Relaxed structures from a DFT study of gaseous SiMe2(NHtBu); name: (tert-butylamido)dimethylsilicon

They can include metastable forms and fragments. An ion may have rearranged or come apart. Learned potentials proposed many of the starting structures.

The neutral form of SiMe2(NHtBu) (6 C, 16 H, 1 N and 1 Si atoms, doublet), relaxed in ωB97X-D3(BJ):
24
pbc="F F F"
Si 0.981 -0.195 -1.337
C 1.624 1.188 -2.44
H 2.175 0.774 -3.299
H 0.786 1.789 -2.833
H 2.307 1.86 -1.897
C -0.144 -1.306 -2.363
H -1.044 -0.746 -2.671
H -0.465 -2.211 -1.829
H 0.394 -1.623 -3.272
C 0.768 0.058 2.259
C -0.357 0.069 1.211
C -1.515 0.95 1.699
C -0.858 -1.358 0.979
N 0.138 0.62 -0.059
H 0.414 -0.338 3.225
H 1.15 1.078 2.428
H 1.606 -0.566 1.91
H -1.176 1.989 1.849
H -1.915 0.584 2.658
H -2.328 0.96 0.957
H -1.254 -1.78 1.916
H -0.041 -2.012 0.635
H -1.659 -1.373 0.224
H 0.415 1.588 0.051

The cation of SiMe2(NHtBu) (6 C, 16 H, 1 N and 1 Si atoms, charge +1, singlet), relaxed in ωB97X-D3(BJ):
24
pbc="F F F"
Si 1.194 0.187 -1.103
C 1.44 0.622 -2.863
H 2.098 1.504 -2.935
H 1.956 -0.207 -3.377
H 0.497 0.835 -3.386
C 2.646 -0.235 -0.072
H 2.621 -1.3 0.21
H 2.681 0.358 0.854
H 3.562 -0.051 -0.653
C -0.041 -0.341 1.818
C -1.066 -0.085 0.717
C -1.915 1.146 1.048
C -1.95 -1.317 0.502
N -0.364 0.195 -0.575
H -0.567 -0.541 2.762
H 0.604 0.536 1.982
H 0.581 -1.223 1.601
H -1.283 2.037 1.185
H -2.478 0.976 1.978
H -2.644 1.353 0.249
H -2.519 -1.538 1.417
H -1.343 -2.201 0.252
H -2.674 -1.15 -0.311
H -1.036 0.44 -1.297

The anion of SiMe2(NHtBu) (6 C, 16 H, 1 N and 1 Si atoms, charge -1, singlet), relaxed in ωB97X-D3(BJ):
24
pbc="F F F"
Si -1.671 0.479 0.204
C -1.884 0.867 -1.701
H -1.201 1.676 -2.038
H -1.69 -0.022 -2.328
H -2.919 1.196 -1.912
C -1.909 2.307 0.811
H -1.719 2.389 1.896
H -1.222 3.007 0.293
H -2.944 2.649 0.624
C 0.621 -1.592 1.565
C 0.945 -0.77 0.309
C 0.657 -1.628 -0.942
C 2.437 -0.4 0.326
N 0.154 0.458 0.332
H 0.879 -1.014 2.467
H -0.459 -1.801 1.598
H 1.18 -2.545 1.575
H -0.41 -1.903 -0.96
H 0.871 -1.05 -1.858
H 1.264 -2.552 -0.96
H 2.701 0.186 -0.573
H 2.662 0.216 1.212
H 3.079 -1.299 0.345
H 0.578 1.145 -0.287

The neutral form of SiMe(NHtBu) (5 C, 13 H, 1 N and 1 Si atoms, singlet), relaxed in ωB97X-D3(BJ):
20
pbc="F F F"
Si -0.461 2.02 -0.582
C 1.018 3.2 -0.343
H 1.976 2.726 -0.071
H 1.17 3.794 -1.26
H 0.758 3.929 0.447
C -0.178 -1.222 1.544
C -0.266 -0.783 0.075
C -1.724 -0.803 -0.385
C 0.569 -1.726 -0.804
N 0.283 0.578 -0.043
H -0.773 -0.551 2.181
H 0.866 -1.194 1.898
H -0.551 -2.251 1.672
H -2.128 -1.824 -0.295
H -1.816 -0.484 -1.434
H -2.344 -0.129 0.226
H 0.21 -2.764 -0.721
H 1.629 -1.708 -0.499
H 0.511 -1.418 -1.859
H 1.251 0.609 0.254

The cation of SiMe(NHtBu) (5 C, 13 H, 1 N and 1 Si atoms, charge +1, doublet), relaxed in ωB97X-D3(BJ):
20
pbc="F F F"
Si 1.552 0.713 -0.908
C 2.357 2.356 -1.194
H 2.366 2.576 -2.273
H 1.79 3.131 -0.652
H 3.399 2.327 -0.837
C -0.643 -0.736 1.836
C -0.61 -0.59 0.312
C -2.018 -0.417 -0.261
C 0.109 -1.77 -0.338
N 0.173 0.641 -0.014
H -1.121 0.138 2.307
H 0.372 -0.845 2.247
H -1.227 -1.626 2.114
H -2.63 -1.301 -0.025
H -1.99 -0.298 -1.355
H -2.519 0.462 0.175
H -0.426 -2.708 -0.131
H 1.133 -1.887 0.059
H 0.152 -1.66 -1.437
H -0.221 1.494 0.375
